Relaxed surfaces of BaPbLa2Ga2O8 (P21)

Miller indices refer to the conventional cell with roughly a = 7.2 Å, b = 5.9 Å, c = 10.0 Å, beta = 90.5°. A slab's termination, or an adsorbate's site, needn't be the most stable one. Unless it was free, the lattice is the bulk crystal's, which may come from another functional.

A (10-1) slab (4 Ba, 8 Ga, 8 La, 32 O and 4 Pb atoms), relaxed in r2SCAN with the first 20 atoms held:
56
Lattice="5.9608 0 0 0 12.3769 0 0 0 27.3471" pbc="T T F"
Ga 1.379 0.232 11.569
La 1.538 3.537 11.879
La 4.321 9.778 11.917
Ba 4.501 6.046 12.248
O 1.472 6.022 12.343
Ga 1.627 7.859 12.476
O 1.728 1.202 13.1
Pb 4.041 1.392 13.124
O 0.162 8.539 13.382
O 3.061 8.283 13.598
O 0.08 3.657 13.749
O 3.142 3.401 13.965
Pb 1.061 10.548 14.223
O 4.708 10.738 14.247
Ga 4.607 4.081 14.871
O 4.452 5.917 15.004
Ba 1.521 5.893 15.099
La 1.341 2.161 15.43
La 4.518 8.403 15.468
Ga 4.36 11.707 15.778
O 0.332 8.061 8.152
O 4.668 2.36 8.441
O 3.115 7.835 8.395
Pb 0.873 2.907 8.489
Ba 1.789 10.031 8.817
Ga 4.716 8.452 8.953
O 4.556 10.362 9.126
La 1.519 6.683 9.518
La 4.594 0.252 9.771
Ga 4.242 3.523 9.823
O 5.924 4.332 10.06
O 2.873 4.672 10.08
O 0.876 1.497 10.232
O 5.172 7.89 10.713
O 2.197 8.591 10.921
O 3.751 2.259 11.125
O 2.888 11.705 11.081
O 5.838 11.594 11.495
O 2.857 0.345 15.852
O 0.771 9.681 16.223
O 5.868 0.234 16.266
O 5.178 3.348 16.426
O 2.191 4.05 16.634
O 3.857 10.442 17.115
O 5.854 7.267 17.267
O 2.943 7.607 17.287
Ga 1.261 8.416 17.524
La 1.613 11.688 17.576
La 4.5 5.256 17.829
O 1.576 1.577 18.221
Ga 1.735 3.487 18.394
Ba 4.77 1.908 18.53
Pb 3.853 9.032 18.859
O 1.688 9.579 18.906
O 0.134 4.104 18.952
O 3.312 3.878 19.195

A (101) slab (4 Ba, 8 Ga, 8 La, 32 O and 4 Pb atoms), relaxed in r2SCAN:
56
Lattice="5.9608 0 0 0 12.3109 0 0 0 27.5653" pbc="T T F"
O 5.949 6.941 8.271
Ba 1.508 11.786 8.369
O 4.213 11.857 8.505
O 0.63 1.757 8.686
Pb 1.135 3.759 9.394
O 4.833 4.179 9.396
Ga 4.958 6.012 9.406
La 1.504 7.865 9.633
La 4.505 1.583 9.697
O 0.275 9.844 9.859
Ga 4.604 10.776 9.942
O 3.523 6.61 10.391
O 3.219 9.674 10.463
O 2.273 0.116 10.7
O 0.354 6.063 10.941
O 5.275 12.072 11.156
O 0.222 2.743 11.397
O 3.114 2.642 11.542
Ga 1.604 1.54 11.627
La 4.44 4.506 12.042
Pb 3.933 8.181 12.039
La 1.287 10.734 12.051
O 1.64 8.214 12.173
Ga 1.194 6.465 12.6
O 2.773 5.745 13.246
Ba 4.409 0.745 13.332
O 1.413 0.847 13.345
O 5.876 5.809 13.725
O 2.896 10.73 13.84
O 4.393 3.381 14.221
Ba 1.428 3.483 14.233
O 5.753 10.794 14.319
Ga 4.175 10.074 14.965
O 4.621 8.325 15.393
La 4.267 5.806 15.515
Pb 0.953 8.358 15.526
La 1.459 12.033 15.523
Ga 4.585 2.688 15.939
O 0.134 1.587 16.023
O 3.202 1.485 16.168
O 2.295 4.467 16.409
O 3.335 10.476 16.624
O 5.254 4.112 16.865
O 0.239 6.865 17.102
O 0.542 9.929 17.175
Ga 1.623 5.763 17.623
O 3.256 6.695 17.706
La 1.525 2.645 17.868
La 4.484 8.674 17.932
O 1.852 0.049 18.169
Pb 4.115 0.47 18.171
Ga 1.978 10.527 18.159
O 3.611 2.471 18.88
O 1.232 4.682 19.06
Ba 4.488 4.753 19.197
O 2.969 9.598 19.295

A (100) slab (4 Ba, 8 Ga, 8 La, 32 O and 4 Pb atoms), relaxed in r2SCAN:
56
Lattice="5.9608 0 0 0 9.9956 0 0 0 30.4069" pbc="T T F"
O 1.556 0.044 7.856
La 1.445 7.909 8.234
Pb 0.968 3.778 9.312
O 4.776 4.237 9.341
O 3.109 6.999 9.313
Ga 1.653 0.774 9.519
O 5.921 6.999 9.712
Ga 4.449 5.91 9.944
O 0.213 1.762 10.153
O 3.049 1.618 10.308
O 1.604 9.117 10.444
Ba 4.58 9.438 10.425
O 0.876 4.529 11.421
La 4.459 3.014 11.505
La 1.587 6.931 11.64
O 3.795 5.558 11.665
O 4.451 0.66 12.72
Ba 1.529 0.76 12.748
O 0.112 8.143 13.004
Ga 1.376 4.073 13.177
O 2.93 3.115 13.418
O 3.154 8.017 13.405
O 5.952 2.984 13.665
Ga 4.622 9.098 13.695
O 1.715 5.741 13.91
Pb 4.049 5.882 13.865
O 2.38 0.284 15.119
La 4.342 1.981 15.116
La 1.362 7.934 15.29
O 5.361 9.63 15.287
Pb 1.068 4.032 16.542
O 4.695 4.173 16.497
Ga 1.641 0.816 16.712
O 2.971 6.93 16.742
O 0.173 1.897 17.002
O 5.911 6.799 16.989
Ga 4.356 5.841 17.23
O 3.092 1.771 17.403
Ba 4.509 9.154 17.659
O 1.471 9.254 17.686
O 0.815 4.356 18.742
La 4.567 2.983 18.767
La 1.478 6.9 18.902
O 3.857 5.385 18.985
Ba 1.599 0.477 19.982
O 4.585 0.797 19.963
O 0.068 8.297 20.099
O 3.193 8.152 20.254
Ga 1.468 4.004 20.463
O 2.941 2.915 20.695
Ga 4.634 9.14 20.888
O 0.129 2.915 21.094
O 1.796 5.677 21.066
Pb 3.948 6.136 21.094
La 4.425 2.005 22.173
O 4.536 9.87 22.551

A (10-2) slab (6 Ba, 12 Ga, 12 La, 48 O and 6 Pb atoms), relaxed in r2SCAN:
84
Lattice="5.9608 0 0 0 17.646 0 0 0 28.0766" pbc="T T F"
O 4.551 1.362 7.914
Pb 3.822 4.888 8.081
O 3.182 11.754 8.405
Ba 4.721 9.527 8.522
La 4.726 16.899 8.472
O 1.282 9.341 8.733
O 5.545 5.809 9.119
Ga 1.787 10.971 9.308
O 0.01 14.79 9.308
O 3.12 15.36 9.424
O 0.722 17.443 9.54
Ga 4.41 2.071 9.559
O 2.87 6.298 9.552
O 3.158 3.423 9.763
La 4.299 13.241 9.764
Ga 1.41 15.764 9.969
O 0.132 11.596 10.052
O 3.751 0.537 10.5
O 5.868 2.701 10.492
La 1.247 4.708 10.513
Ga 4.465 6.576 10.487
O 4.59 8.391 10.841
O 2.676 10.933 11.01
Ba 1.537 8.27 11.131
La 1.446 1.08 11.381
O 1.746 16.127 11.802
O 5.273 5.711 11.907
Pb 1.224 12.702 11.854
Pb 4.011 16.432 11.898
O 4.649 12.982 12.118
O 2.337 6.07 12.361
La 4.463 10.419 12.472
O 1.609 3.302 12.704
Ba 4.509 3.329 12.78
O 0.089 0.608 13.259
O 3.111 0.304 13.439
O 2.925 8.951 13.504
O 0.746 11.321 13.526
Ga 1.652 4.93 13.617
O 5.923 8.647 13.615
La 4.298 6.924 13.81
Ga 4.358 13.43 13.875
Ga 1.378 9.664 14.202
La 1.318 16.169 14.266
Ga 4.633 0.518 14.46
O 2.943 14.447 14.462
O 0.131 5.144 14.638
O 3.727 11.772 14.55
O 5.906 14.142 14.572
O 3.069 4.84 14.817
Ba 1.529 2.119 15.297
O 4.589 2.146 15.372
La 1.482 12.675 15.605
O 5.317 17.023 15.715
O 1.669 10.111 15.959
Pb 1.031 6.662 16.179
Pb 4.205 10.392 16.223
O 2.293 17.382 16.17
O 4.726 6.966 16.275
La 4.426 4.368 16.696
Ba 4.518 14.824 16.946
O 5.656 12.16 17.067
O 1.609 14.702 17.236
La 4.227 0.74 17.563
O 2.887 2.747 17.585
O 0.771 4.911 17.576
Ga 1.485 16.518 17.59
O 3.112 11.498 18.025
Ga 4.39 7.329 18.107
O 0.178 2.025 18.314
La 1.318 9.852 18.312
Ga 1.43 3.377 18.518
O 3.703 5.651 18.536
O 5.85 16.795 18.525
O 0.139 7.734 18.653
O 2.991 8.304 18.769
Ga 4.767 12.122 18.769
O 2.564 17.284 18.958
O 4.262 13.753 19.343
La 1.745 6.195 19.604
Ba 1.74 13.567 19.554
O 0.202 11.339 19.672
Pb 0.842 0.559 19.995
O 1.57 4.086 20.163

A (111) slab (6 Ba, 12 Ga, 12 La, 48 O and 6 Pb atoms), relaxed in r2SCAN with the first 33 atoms held:
84
Lattice="9.3803 0 0 3.8312 10.9893 0 0 0 28.3279" pbc="T T F"
O 4.386 9.574 11.945
O 4.228 2.365 11.95
Pb 7.999 8.544 12.086
La 11.343 9.655 12.055
O 6.8 5.206 12.24
La 9.384 5.129 12.458
O 8.961 10.625 12.628
Ba 6.588 2.449 12.924
O 9.87 7.615 12.905
O 8.397 0.473 13.587
O 2.238 0.9 13.724
Ga 3.944 0.239 13.916
La 2.969 3.326 14.038
Ga 6.345 5.648 13.964
O 9.727 3.129 14.14
O 12.066 8.639 14.33
O 11.087 5.505 14.442
La 4.84 9.671 14.386
O 5.195 4.319 14.52
O 5.61 7.245 14.525
Ga 10.796 7.325 14.513
O 8.077 5.765 14.681
Ga 9.051 1.586 14.909
O 7.37 9.682 14.885
O 4.795 1.452 15.02
Ba 10.372 10.433 15.752
Pb 9.546 4.634 15.944
O 7.633 2.212 15.954
O 0.44 0.452 16.136
O 9.978 7.661 16.132
La 7.555 7.742 16.242
Pb 4.211 6.631 16.273
O 3.012 3.293 16.426
O 10.836 6.784 8.186
Pb 11.828 10.82 8.186
O 8.77 1.905 8.351
La 3.612 7.172 8.657
Ba 10.365 3.985 8.833
O 4.031 9.508 8.904
O 2.836 2.391 9.508
O 6.017 3.034 9.711
Ga 10.054 7.449 9.73
Ga 7.663 2.273 9.783
O 4.159 5.196 9.944
O 5.627 7.49 9.951
La 6.635 5.352 10.06
O 8.939 6.081 10.232
O 7.325 0.5 10.332
La 4.619 0.64 10.279
O 9.425 9.087 10.26
Ga 5.252 9.255 10.344
O 6.616 10.442 10.408
O 11.782 7.582 10.635
Ga 3.617 3.557 10.656
O 8.681 3.312 10.909
Ba 1.036 1.277 11.578
O 2.222 4.401 11.704
Pb 3.576 6.359 12.091
La 5.601 3.138 16.84
O 5.127 8.659 16.773
Ba 2.753 0.584 17.384
O 5.699 5.55 17.525
O 8.339 9.523 17.632
O 11.627 9.734 17.805
Ga 2.41 3.712 18.128
O 8.417 6.493 18.114
Ga 3.994 9.264 18.173
La 8.644 1.363 18.256
O 6.109 1.012 18.439
O 1.086 2.564 18.433
La 10.544 7.587 18.504
O 7.293 3.507 18.622
O 2.241 5.455 18.597
Ga 7.242 5.309 18.802
O 4.094 3.348 18.971
Ga 9.23 10.368 19.031
O 4.816 10.615 19.026
O 3.803 7.736 19.215
La 4.299 5.672 19.793
O 4.007 0.254 19.968
Ba 6.807 8.797 20.082
O 9.569 8.914 20.078
Pb 5.222 2.023 20.332
O 6.446 6.115 20.26
